Relaxed structures from a DFT study of an adlayer of Cp on Al/Co-terminated CoAl(110)

They can include metastable forms and reference structures, such as a clean host or a free molecule. Learned potentials proposed many of the starting structures, and made any amorphous part.

A slab (Al32C20Co32H20), relaxed in rev-vdW-DF2 with the first 32 atoms held:
104
Lattice="9.8332 0 0 -3.2777 9.2708 0 0 0 25" pbc="T T F"
Al 0 0 6
Co 2.458 0 6
Al 4.917 0 6
Co 7.375 0 6
Co -0.819 2.318 6
Al 1.639 2.318 6
Co 4.097 2.318 6
Al 6.555 2.318 6
Al -1.639 4.635 6
Co 0.819 4.635 6
Al 3.278 4.635 6
Co 5.736 4.635 6
Co -2.458 6.953 6
Al 0 6.953 6
Co 2.458 6.953 6
Al 4.917 6.953 6
Co 0.819 1.159 8.007
Al 3.278 1.159 8.007
Co 5.736 1.159 8.007
Al 8.194 1.159 8.007
Al 0 3.477 8.007
Co 2.458 3.477 8.007
Al 4.917 3.477 8.007
Co 7.375 3.477 8.007
Co -0.819 5.794 8.007
Al 1.639 5.794 8.007
Co 4.097 5.794 8.007
Al 6.555 5.794 8.007
Al -1.639 8.112 8.007
Co 0.819 8.112 8.007
Al 3.278 8.112 8.007
Co 5.736 8.112 8.007
Co -0.815 2.321 9.996
Al 1.649 2.316 10.038
Co 4.101 2.319 10.003
Al 6.56 2.308 10.038
Al -1.636 4.631 10.02
Co 0.819 4.631 10.003
Al 3.283 4.634 10.02
Co 5.735 4.63 9.996
Al 0.005 6.944 10.038
Co -2.454 6.955 10.003
Co 2.463 6.956 9.996
Al 4.927 6.952 10.038
Al -3.273 9.27 10.02
Co -0.821 9.265 9.996
Al 1.642 9.266 10.02
Co 4.097 9.266 10.003
Co 0.798 1.12 12.041
Al 3.234 1.182 11.997
Al 8.158 1.192 11.997
Al 0.084 3.428 12.002
Al 4.991 3.413 12.002
Co 7.404 3.509 12.041
Al 1.602 5.828 11.997
Co 4.076 5.756 12.041
Al 6.512 5.817 11.997
Al -1.565 8.049 12.002
Co 0.848 8.145 12.041
Al 3.362 8.063 12.002
Co 5.682 1.09 12.065
Co 2.505 3.55 12.065
Co -0.873 5.725 12.066
Co 5.783 8.185 12.065
C 3.763 4.172 13.723
C -1.04 4.332 13.723
C -2.793 8.807 13.723
C 2.237 8.967 13.723
C 0.667 0.952 14.097
H 4.581 3.502 14.051
C 7.518 3.688 14.097
H -0.136 3.784 14.052
C 3.945 5.588 14.097
H -1.975 8.137 14.052
C 0.963 8.324 14.097
H 3.141 8.419 14.052
C 5.422 1.099 14.153
C 2.409 3.792 14.153
C -1.134 5.734 14.154
C 5.687 8.428 14.154
H 1.657 1.267 14.408
H 7.552 2.65 14.408
H 4.935 5.903 14.409
H 0.995 7.285 14.409
H 6.297 1.651 14.472
H 2.181 2.783 14.472
H -0.259 6.287 14.472
H 5.458 7.419 14.472
C -0.456 1.293 14.943
C 6.823 4.633 14.943
C 2.822 5.928 14.943
C 0.267 9.269 14.943
C 8.477 0.258 14.966
C 4.222 1.192 14.966
C 1.922 4.892 14.966
C 7.499 5.827 14.967
H -0.534 2.213 15.521
H 5.929 4.4 15.521
H 2.743 6.848 15.521
H -0.626 9.037 15.522
H 7.565 0.227 15.561
H 3.947 2.062 15.561
H 1.01 4.862 15.561
H 7.224 6.696 15.562

A slab (Al32C20Co32H20), relaxed in rev-vdW-DF2 with the first 32 atoms held:
104
Lattice="9.8332 0 0 -3.2777 9.2708 0 0 0 25" pbc="T T F"
Al 0 0 6
Co 2.458 0 6
Al 4.917 0 6
Co 7.375 0 6
Co -0.819 2.318 6
Al 1.639 2.318 6
Co 4.097 2.318 6
Al 6.555 2.318 6
Al -1.639 4.635 6
Co 0.819 4.635 6
Al 3.278 4.635 6
Co 5.736 4.635 6
Co -2.458 6.953 6
Al 0 6.953 6
Co 2.458 6.953 6
Al 4.917 6.953 6
Co 0.819 1.159 8.007
Al 3.278 1.159 8.007
Co 5.736 1.159 8.007
Al 8.194 1.159 8.007
Al 0 3.477 8.007
Co 2.458 3.477 8.007
Al 4.917 3.477 8.007
Co 7.375 3.477 8.007
Co -0.819 5.794 8.007
Al 1.639 5.794 8.007
Co 4.097 5.794 8.007
Al 6.555 5.794 8.007
Al -1.639 8.112 8.007
Co 0.819 8.112 8.007
Al 3.278 8.112 8.007
Co 5.736 8.112 8.007
Co 2.466 0.012 9.988
Al 4.929 0.002 10.026
Al 1.647 2.322 10.02
Co 4.104 2.319 10
Al 6.565 2.301 10.041
Co 9.006 2.308 10.001
Co 0.827 4.648 9.988
Al 3.291 4.638 10.026
Co 5.737 4.634 10.017
Al 8.191 4.625 10.009
Al 4.927 6.937 10.042
Co 7.367 6.943 10.002
Al 0.009 6.957 10.02
Co 2.465 6.954 10
Co 4.098 9.269 10.018
Al 6.552 9.261 10.009
Co 0.841 1.092 11.974
Al 3.253 1.183 12.032
Al 0.082 3.435 11.968
Al 4.992 3.411 12.01
Co 2.498 3.516 12.024
Co 7.445 3.452 12.006
Co -0.799 5.726 11.975
Al 1.615 5.817 12.032
Al 3.354 8.046 12.011
Al -1.556 8.071 11.968
Co 0.86 8.15 12.024
Co 5.807 8.088 12.008
Co 5.735 1.099 12.068
Al 8.228 1.147 12.101
Co 4.098 5.735 12.068
Al 6.59 5.783 12.101
H 1.1 0.848 13.65
H 7.904 3.267 13.75
C 3.761 4.262 13.739
H -0.541 5.481 13.651
C 2.12 8.898 13.739
H 6.265 7.907 13.751
C -0.032 0.893 13.903
C -1.673 5.523 13.904
C 5.47 1.048 14.137
H 4.607 3.645 14.089
C 2.395 3.783 14.065
C 7.447 4.257 14.064
C 3.841 5.682 14.138
H 2.969 8.286 14.089
C 0.757 8.412 14.065
C 5.808 8.899 14.063
H 2.217 2.766 14.413
H 0.583 7.394 14.413
H 6.403 1.459 14.525
H 4.777 6.089 14.524
C 3.39 0.233 14.78
C 4.23 1.316 14.846
C 1.756 4.878 14.781
C 2.603 5.956 14.848
C -0.421 1.72 15.007
C -2.062 6.347 15.011
H -0.07 2.731 15.202
C 6.681 4.344 15.25
H -1.711 7.358 15.208
C 5.041 8.99 15.249
H 2.406 0.173 15.25
H 0.773 4.823 15.251
H 4.017 2.226 15.402
H 2.396 6.867 15.405
H 6.085 3.546 15.691
H 4.445 8.193 15.691
C 8.521 0.996 15.811
C 6.882 5.621 15.815
H 8.067 1.361 16.732
H 6.43 5.982 16.738

A slab (Al32C20Co32H20), relaxed in rev-vdW-DF2 with the first 32 atoms held:
104
Lattice="9.8332 0 0 -3.2777 9.2708 0 0 0 25" pbc="T T F"
Al 0 0 6
Co 2.458 0 6
Al 4.917 0 6
Co 7.375 0 6
Co -0.819 2.318 6
Al 1.639 2.318 6
Co 4.097 2.318 6
Al 6.555 2.318 6
Al -1.639 4.635 6
Co 0.819 4.635 6
Al 3.278 4.635 6
Co 5.736 4.635 6
Co -2.458 6.953 6
Al 0 6.953 6
Co 2.458 6.953 6
Al 4.917 6.953 6
Co 0.819 1.159 8.007
Al 3.278 1.159 8.007
Co 5.736 1.159 8.007
Al 8.194 1.159 8.007
Al 0 3.477 8.007
Co 2.458 3.477 8.007
Al 4.917 3.477 8.007
Co 7.375 3.477 8.007
Co -0.819 5.794 8.007
Al 1.639 5.794 8.007
Co 4.097 5.794 8.007
Al 6.555 5.794 8.007
Al -1.639 8.112 8.007
Co 0.819 8.112 8.007
Al 3.278 8.112 8.007
Co 5.736 8.112 8.007
Co 2.466 0.008 9.996
Al 4.929 0.004 10.021
Co 7.378 0.002 10.012
Al 1.653 2.32 10.027
Co 4.11 2.321 10.003
Co 9.013 2.315 10.015
Co 0.817 4.635 9.992
Al 3.283 4.63 10.02
Co 5.738 4.623 10.006
Al 8.195 4.623 10.021
Al 4.919 6.939 10.026
Co 7.37 6.945 9.994
Al 0.004 6.954 10.026
Co 2.457 6.954 9.993
Al -3.275 9.268 10.011
Al 6.576 2.307 10.052
Co 0.844 1.101 11.996
Al 3.26 1.19 12.025
Al 0.082 3.428 11.991
Al 5 3.419 12.015
Co 2.495 3.526 12.045
Co 4.057 5.737 12.043
Co -0.839 5.751 12.018
Al 1.599 5.821 11.997
Al 6.523 5.807 12.026
Al 3.346 8.044 11.985
Al -1.562 8.058 11.985
Co 5.794 8.106 11.994
Co 0.86 8.161 12.033
Co 5.747 1.11 12.065
Al 8.219 1.14 12.096
Co 7.431 3.5 12.08
H 1.171 0.747 13.644
H 6.219 7.913 13.646
C -1.13 4.234 13.726
C 3.79 4.287 13.715
C 2.136 8.848 13.718
C 0.07 0.842 13.992
C -1.085 5.674 14.04
H 2.955 8.185 14.047
C 5.773 8.925 13.99
C 5.568 0.981 14.122
H -0.268 3.631 14.063
C 2.469 3.745 14.119
H 4.659 3.694 14.058
C 3.811 5.715 14.116
C 0.767 8.437 14.069
C 7.393 3.735 14.154
H 2.358 2.707 14.425
H -0.154 6.083 14.416
H 4.736 6.2 14.421
H 0.583 7.438 14.445
H 6.529 1.283 14.531
H 7.313 2.731 14.558
C 3.467 0.279 14.811
C 7.533 5.963 14.79
C 4.364 1.315 14.866
C 1.853 4.776 14.928
C 6.764 4.83 14.876
C 2.623 5.912 14.925
C -0.151 1.51 15.231
C 5.068 8.918 15.229
H 2.493 0.251 15.302
H 7.309 6.923 15.259
H 4.223 2.235 15.43
H 5.844 4.739 15.449
H 0.945 4.643 15.515
H 2.408 6.806 15.509
H 0.368 2.397 15.591
H 4.387 8.147 15.583
C 8.735 0.778 15.967
H 8.376 1.034 16.964

A slab (Al32C20Co32H20), relaxed in rev-vdW-DF2 with the first 32 atoms held:
104
Lattice="9.8332 0 0 -3.2777 9.2708 0 0 0 25" pbc="T T F"
Al 0 0 6
Co 2.458 0 6
Al 4.917 0 6
Co 7.375 0 6
Co -0.819 2.318 6
Al 1.639 2.318 6
Co 4.097 2.318 6
Al 6.555 2.318 6
Al -1.639 4.635 6
Co 0.819 4.635 6
Al 3.278 4.635 6
Co 5.736 4.635 6
Co -2.458 6.953 6
Al 0 6.953 6
Co 2.458 6.953 6
Al 4.917 6.953 6
Co 0.819 1.159 8.007
Al 3.278 1.159 8.007
Co 5.736 1.159 8.007
Al 8.194 1.159 8.007
Al 0 3.477 8.007
Co 2.458 3.477 8.007
Al 4.917 3.477 8.007
Co 7.375 3.477 8.007
Co -0.819 5.794 8.007
Al 1.639 5.794 8.007
Co 4.097 5.794 8.007
Al 6.555 5.794 8.007
Al -1.639 8.112 8.007
Co 0.819 8.112 8.007
Al 3.278 8.112 8.007
Co 5.736 8.112 8.007
Co 2.468 0.02 10.012
Al 4.924 0.006 10.036
Al 1.654 2.328 10.037
Co 4.104 2.315 10.041
Al 6.572 2.302 10.047
Co 9.012 2.317 9.996
Co 0.817 4.639 9.984
Al 3.286 4.641 10.019
Co 5.736 4.622 10
Al 8.192 4.621 10.02
Al -0.01 6.943 10.006
Al 4.912 6.942 10.039
Co 7.362 6.938 9.983
Co 2.461 6.959 9.994
Co 4.103 9.263 10.008
Al 6.553 9.265 10.003
Al -1.589 8.068 11.941
Co 0.765 1.127 11.976
Al 0.073 3.447 11.967
Al 4.995 3.424 12.007
Co 2.475 3.616 12.042
Co -0.87 5.743 12.035
Al 1.592 5.847 11.977
Al 6.519 5.793 12.005
Co 0.791 8.114 11.977
Al 3.338 8.066 12.037
Co 5.8 8.109 12.015
Co 5.769 1.075 12.067
Al 3.21 1.225 12.109
Al 8.202 1.157 12.058
Co 7.42 3.498 12.074
Co 4.057 5.759 12.066
H 1.213 0.816 13.617
C 3.761 4.205 13.71
C -1.026 4.252 13.721
H 6.441 7.815 13.663
C 1.496 8.121 13.862
C 2.513 9.206 13.87
C 0.138 0.772 14.023
C 5.086 1.19 14.017
H -0.117 3.692 14.012
C 0.205 8.738 13.954
C 3.636 0.918 14.128
H 4.565 3.527 14.056
C -1.048 5.673 14.105
C 5.98 8.774 14.069
C 7.538 3.647 14.157
C 2.408 3.808 14.173
C 3.955 5.601 14.191
H 1.706 7.156 14.31
H 2.128 2.778 14.351
H 4.947 5.994 14.394
H -0.133 6.174 14.424
H -0.661 8.226 14.381
H 3.477 9.063 14.372
H 7.522 2.612 14.504
H 5.547 2.003 14.58
H 3.059 1.397 14.923
C 6.872 4.668 14.942
C 7.579 5.847 14.9
C 1.986 4.813 15.112
C 2.906 5.839 15.146
C -0.144 1.446 15.246
C 5.3 8.715 15.316
H 7.311 6.764 15.425
H 5.965 4.502 15.522
H 0.258 2.405 15.569
H 1.105 4.734 15.749
H 4.733 7.869 15.695
H 2.877 6.684 15.834
C 8.844 0.632 16.02
H 8.479 0.873 17.017

A slab (Al32C25Co32H25), relaxed in rev-vdW-DF2 with the first 32 atoms held:
114
Lattice="9.8332 0 0 -3.2777 9.2708 0 0 0 25" pbc="T T F"
Al 0 0 6
Co 2.458 0 6
Al 4.917 0 6
Co 7.375 0 6
Co -0.819 2.318 6
Al 1.639 2.318 6
Co 4.097 2.318 6
Al 6.555 2.318 6
Al -1.639 4.635 6
Co 0.819 4.635 6
Al 3.278 4.635 6
Co 5.736 4.635 6
Co -2.458 6.953 6
Al 0 6.953 6
Co 2.458 6.953 6
Al 4.917 6.953 6
Co 0.819 1.159 8.007
Al 3.278 1.159 8.007
Co 5.736 1.159 8.007
Al 8.194 1.159 8.007
Al 0 3.477 8.007
Co 2.458 3.477 8.007
Al 4.917 3.477 8.007
Co 7.375 3.477 8.007
Co -0.819 5.794 8.007
Al 1.639 5.794 8.007
Co 4.097 5.794 8.007
Al 6.555 5.794 8.007
Al -1.639 8.112 8.007
Co 0.819 8.112 8.007
Al 3.278 8.112 8.007
Co 5.736 8.112 8.007
Al 0.004 0.012 10.004
Al 1.653 2.299 10.037
Co 4.108 2.307 10.025
Al 6.548 2.317 10.024
Co 9.004 2.316 9.977
Co 0.835 4.635 9.977
Al 3.286 4.634 10.026
Co 5.731 4.637 9.981
Al -1.634 4.656 9.962
Co -2.459 6.967 9.984
Co 2.45 6.952 10.009
Al 4.9 6.955 10.027
Co -0.82 9.26 10.031
Co 4.098 9.269 10.012
Al -0.008 6.959 10.065
Al 1.637 9.263 10.094
Al 0.068 3.427 11.918
Co 7.422 3.599 11.93
Co 0.761 1.108 12.043
Al 8.132 1.237 12.042
Co 2.531 3.485 12.027
Co -0.931 5.676 11.999
Al 1.556 5.798 11.999
Al 6.467 5.857 11.977
Co 5.771 8.176 11.969
Al 3.266 1.152 12.068
Co 5.765 1.218 12.079
Al 4.987 3.486 12.073
Co 4.063 5.759 12.057
Al -1.642 8.061 12.086
Al 3.291 8.11 12.059
Co 0.81 8.07 12.176
H 7.57 3.534 13.537
H 5.564 8.295 13.603
C -1.612 4.559 13.664
C 2.572 4.783 13.716
C 6.603 8.876 13.748
H 5.301 1.082 13.841
C -0.138 1.06 13.983
H 8.65 1.443 14.019
H 1.616 5.257 14.011
C 6.392 1.049 14.146
H 0.274 3.395 14.12
C 2.709 3.372 14.09
C 3.82 5.473 14.124
H -0.321 7.373 14.079
H 1.881 2.722 14.367
H 6.531 5.868 14.402
C 0.583 7.93 14.386
H 3.175 8.091 14.368
H 3.027 0.758 14.499
C -0.451 4.128 14.46
H 3.779 6.487 14.521
C 7.473 5.373 14.631
C 3.539 9.054 14.715
C 3.93 3.274 14.859
C 4.551 4.49 14.903
C -2.522 8.394 14.889
H -2.166 7.391 15.035
C 0.334 9.248 14.98
C 6.8 2.043 15.137
H 6.597 3.104 15.096
C 0.44 1.334 15.294
H 4.276 2.38 15.366
H 5.432 4.703 15.497
H 1.535 6.155 15.489
C 1.253 7.198 15.482
C -0.514 4.632 15.734
C 0.95 0.163 15.811
H 0.343 2.264 15.842
C -1.708 5.41 15.841
C 4.172 9.266 15.919
C 7.422 1.404 16.187
C 4.105 0.031 16.259
H 0.213 4.477 16.531
C 1.372 8.013 16.578
H 4.572 8.497 16.578
H -2.014 5.971 16.724
H 1.434 0.05 16.779
H 4.067 0.884 16.937
H 7.82 1.889 17.077
H 1.81 7.731 17.536

A slab (Al32C25Co32H25), relaxed in rev-vdW-DF2 with the first 32 atoms held:
114
Lattice="9.8332 0 0 -3.2777 9.2708 0 0 0 25" pbc="T T F"
Al 0 0 6
Co 2.458 0 6
Al 4.917 0 6
Co 7.375 0 6
Co -0.819 2.318 6
Al 1.639 2.318 6
Co 4.097 2.318 6
Al 6.555 2.318 6
Al -1.639 4.635 6
Co 0.819 4.635 6
Al 3.278 4.635 6
Co 5.736 4.635 6
Co -2.458 6.953 6
Al 0 6.953 6
Co 2.458 6.953 6
Al 4.917 6.953 6
Co 0.819 1.159 8.007
Al 3.278 1.159 8.007
Co 5.736 1.159 8.007
Al 8.194 1.159 8.007
Al 0 3.477 8.007
Co 2.458 3.477 8.007
Al 4.917 3.477 8.007
Co 7.375 3.477 8.007
Co -0.819 5.794 8.007
Al 1.639 5.794 8.007
Co 4.097 5.794 8.007
Al 6.555 5.794 8.007
Al -1.639 8.112 8.007
Co 0.819 8.112 8.007
Al 3.278 8.112 8.007
Co 5.736 8.112 8.007
Co 2.471 0 10.01
Al 4.917 0.002 10.007
Co 7.381 0.006 9.979
Co -0.799 2.312 9.983
Al 1.643 2.32 10.03
Co 4.091 2.317 9.986
Al 6.567 2.333 9.966
Co 0.804 4.647 10.028
Al 3.257 4.64 10.041
Co 5.729 4.647 9.994
Al 8.175 4.633 10.043
Co 2.457 6.94 10.018
Al 4.911 6.96 10.023
Co 7.351 6.954 10.005
Al -3.267 9.262 10.045
Al -0.015 6.945 10.06
Co 5.795 1.253 11.928
Al 8.279 1.119 11.979
Co 0.884 1.188 12.049
Co 7.295 3.333 11.999
Al -0.07 3.498 12.01
Al 4.841 3.512 11.966
Co 4.148 5.818 12.019
Al -1.679 8.126 12.025
Co 0.811 8.153 11.997
Al 3.215 8.176 11.993
Al 3.353 1.154 12.087
Co 2.423 3.441 12.058
Al 6.576 5.747 12.088
Co -0.901 5.755 12.06
Al 1.643 5.81 12.126
Co 5.672 8.052 12.053
H 5.804 1.261 13.525
H 3.559 5.996 13.619
C 6.691 2.101 13.676
H 0.327 8.112 13.664
C 1.17 2.733 13.772
C -1.779 5.87 14.028
C 4.603 6.266 14.032
C 5.02 7.688 14.043
C 1.369 7.76 14
C 1.143 1.293 14.09
C 2.502 3.245 14.13
H 0.311 3.33 14.129
H 6.942 5.685 14.086
H 4.099 8.309 14.112
H 0.719 5.617 14.191
H 8.318 0.637 14.263
H 5.214 3.679 14.275
H -1.922 8.096 14.433
H 0.237 0.837 14.473
H 2.634 4.266 14.484
C 1.446 6.383 14.47
C 7.683 1.458 14.567
C 6.043 3.054 14.583
C 2.4 1.017 14.766
C 3.171 2.145 14.802
H -1.326 3.782 14.775
C -1.572 7.13 14.785
C -1.271 4.844 14.97
C 1.974 8.555 15.039
H 5.324 0.366 15.062
H 2.69 0.075 15.222
H 4.132 2.208 15.299
C 4.902 5.722 15.29
C 5.661 7.866 15.355
H 4.597 4.752 15.67
C 2.068 6.382 15.723
C 7.588 1.962 15.839
H 6.066 8.794 15.753
C 6.557 2.959 15.854
C -1.028 6.864 16.008
C -0.862 5.438 16.13
C 5.549 6.702 16.081
C 2.383 7.716 16.071
H 2.209 5.51 16.361
H 8.202 1.671 16.692
H 6.28 3.567 16.713
H -0.771 7.594 16.776
H -0.454 4.924 17.002
H 2.874 8.038 16.988
H 5.906 6.549 17.099

A slab (Al32C25Co32H25), relaxed in rev-vdW-DF2 with the first 32 atoms held:
114
Lattice="9.8332 0 0 -3.2777 9.2708 0 0 0 25" pbc="T T F"
Al 0 0 6
Co 2.458 0 6
Al 4.917 0 6
Co 7.375 0 6
Co -0.819 2.318 6
Al 1.639 2.318 6
Co 4.097 2.318 6
Al 6.555 2.318 6
Al -1.639 4.635 6
Co 0.819 4.635 6
Al 3.278 4.635 6
Co 5.736 4.635 6
Co -2.458 6.953 6
Al 0 6.953 6
Co 2.458 6.953 6
Al 4.917 6.953 6
Co 0.819 1.159 8.007
Al 3.278 1.159 8.007
Co 5.736 1.159 8.007
Al 8.194 1.159 8.007
Al 0 3.477 8.007
Co 2.458 3.477 8.007
Al 4.917 3.477 8.007
Co 7.375 3.477 8.007
Co -0.819 5.794 8.007
Al 1.639 5.794 8.007
Co 4.097 5.794 8.007
Al 6.555 5.794 8.007
Al -1.639 8.112 8.007
Co 0.819 8.112 8.007
Al 3.278 8.112 8.007
Co 5.736 8.112 8.007
Co 7.388 0.014 9.98
Co -0.797 2.312 9.994
Al 1.648 2.312 10.03
Co 4.091 2.304 9.991
Al 6.566 2.328 9.966
Co 0.794 4.632 10.004
Al 3.26 4.633 10.018
Co 5.722 4.649 9.983
Al 8.175 4.632 10.038
Co 2.451 6.948 9.995
Co -2.456 6.951 10.026
Al 4.916 6.968 10.018
Co -0.799 9.265 10.029
Al 1.638 9.267 10.025
Al -0.01 6.959 10.056
Al -3.267 9.262 10.06
Co 5.809 1.248 11.943
Al 4.834 3.51 11.94
Al 3.233 8.172 11.944
Al 8.288 1.151 12.015
Co 7.288 3.38 11.97
Al -0.054 3.506 12.009
Al 1.62 5.77 11.962
Co 4.12 5.822 12.008
Al 6.541 5.771 12.016
Al 3.377 1.124 12.093
Co 0.899 1.196 12.057
Co 2.422 3.454 12.056
Co -0.881 5.786 12.109
Al -1.674 8.14 12.05
Co 0.858 8.076 12.112
Co 5.652 8.068 12.069
H 5.835 1.327 13.566
H 3.496 6.011 13.578
C 6.782 2.061 13.664
H 0.409 8.123 13.715
C 1.28 2.764 13.801
C -1.943 6.137 13.861
H 6.899 5.658 14.035
H 4.022 8.413 14.026
C 1.256 1.315 14.086
C 2.635 3.251 14.104
C -0.805 5.262 14.062
C 4.479 6.298 14.088
H 0.43 3.333 14.196
H 5.472 3.824 14.155
H -1.087 4.223 14.235
H 1.879 5.585 14.248
C 1.419 7.743 14.188
C 4.849 7.709 14.186
H 8.364 0.59 14.335
C 6.373 3.267 14.379
H 0.364 0.865 14.515
C 7.842 1.516 14.521
H 2.826 4.237 14.515
C 2.545 1.015 14.688
C 3.337 2.132 14.704
C -1.764 7.286 14.786
H -2.393 8.163 14.772
C 1.428 6.37 14.878
H 5.292 0.423 15.028
H 2.824 0.056 15.105
H 4.333 2.204 15.135
C 1.97 8.614 15.12
C 0.015 5.843 15.22
C 4.83 5.679 15.303
C 5.42 7.868 15.511
C 8.04 2.342 15.616
C 7.113 3.414 15.55
H 4.638 4.654 15.605
C -0.781 7.034 15.66
H 0.132 5.061 15.995
H 5.736 8.805 15.967
C 2.185 6.597 16.145
C 5.432 6.643 16.148
H 7.017 4.225 16.27
C 2.441 7.923 16.288
H 8.787 2.189 16.396
H -0.45 7.689 16.468
H 2.401 5.8 16.855
H 2.93 8.407 17.132
H 5.797 6.452 17.158

A slab (Al32C25Co32H25), relaxed in rev-vdW-DF2 with the first 32 atoms held:
114
Lattice="9.8332 0 0 -3.2777 9.2708 0 0 0 25" pbc="T T F"
Al 0 0 6
Co 2.458 0 6
Al 4.917 0 6
Co 7.375 0 6
Co -0.819 2.318 6
Al 1.639 2.318 6
Co 4.097 2.318 6
Al 6.555 2.318 6
Al -1.639 4.635 6
Co 0.819 4.635 6
Al 3.278 4.635 6
Co 5.736 4.635 6
Co -2.458 6.953 6
Al 0 6.953 6
Co 2.458 6.953 6
Al 4.917 6.953 6
Co 0.819 1.159 8.007
Al 3.278 1.159 8.007
Co 5.736 1.159 8.007
Al 8.194 1.159 8.007
Al 0 3.477 8.007
Co 2.458 3.477 8.007
Al 4.917 3.477 8.007
Co 7.375 3.477 8.007
Co -0.819 5.794 8.007
Al 1.639 5.794 8.007
Co 4.097 5.794 8.007
Al 6.555 5.794 8.007
Al -1.639 8.112 8.007
Co 0.819 8.112 8.007
Al 3.278 8.112 8.007
Co 5.736 8.112 8.007
Co 2.445 0.013 10.023
Al 4.909 0.004 10.027
Al 1.635 2.321 10.017
Co 4.092 2.318 9.985
Al 6.556 2.3 10.036
Co 9.009 2.308 10.006
Co 5.742 4.629 9.999
Al 8.192 4.629 10.014
Co 0.814 4.651 9.98
Al 3.288 4.654 9.971
Co 7.369 6.947 10.021
Al -0.015 6.965 10.03
Co 2.449 6.967 9.984
Co 4.103 9.243 10.01
Al 4.922 6.933 10.052
Al 6.557 9.261 10.061
Co 2.535 3.569 11.94
Al 8.161 1.132 11.991
Al 3.245 1.227 12.039
Al 4.984 3.412 11.983
Al 0.065 3.465 11.965
Co 7.406 3.486 12.032
Co 4.002 5.679 12.022
Co -0.855 5.757 12.015
Al 1.594 5.844 11.975
Al 6.522 5.762 12.034
Al -1.627 8.118 12.039
Al 3.297 8.05 11.991
Co 0.804 8.156 12.047
Co 5.69 1.109 12.066
Co 0.811 1.221 12.094
Co 5.748 8.088 12.171
H 2.537 3.488 13.54
H 8.036 3.135 13.648
H -0.349 5.282 13.597
H 1.259 1.035 13.728
C 2.067 8.785 13.729
C 2.972 4.587 13.794
C 5.72 6.994 13.945
C 6.615 8.126 14.046
C 5.41 0.938 14.12
C 7.665 4.098 14.126
C -1.363 5.3 14.11
H 6.14 5.982 14.105
H 2.926 8.179 14.063
C 0.741 8.275 14.108
C 0.517 1.771 14.238
H -2.156 7.858 14.157
H 8.189 1.232 14.304
H 5.013 3.78 14.341
H 6.334 1.359 14.52
H 0.97 5.412 14.531
H 0.623 7.252 14.45
C 4.109 4.285 14.67
C 2.007 5.195 14.737
C 3.376 0.076 14.841
C 4.178 1.188 14.851
C 9.116 1.21 14.908
H 3.702 6.672 14.919
C 4.603 7.262 14.871
C 1.131 2.539 15.217
H 2.162 2.862 15.216
C 6.124 8.998 15.211
H 3.963 2.112 15.376
C 7.036 4.035 15.397
C -1.508 5.927 15.378
H -0.86 9.267 15.352
C 4.859 8.326 15.643
H -1.012 6.832 15.722
H 6.391 3.237 15.759
C 3.851 4.67 15.968
C 2.539 5.242 16.006
H -2.935 8.98 16.006
C 7.437 5.156 16.145
C 8.994 1.964 16.194
C 0.286 2.699 16.37
H 4.186 8.741 16.396
H 4.539 4.596 16.808
H 8.16 1.858 16.886
H 2.037 5.64 16.888
H 0.539 3.311 17.235
H 7.132 5.378 17.168
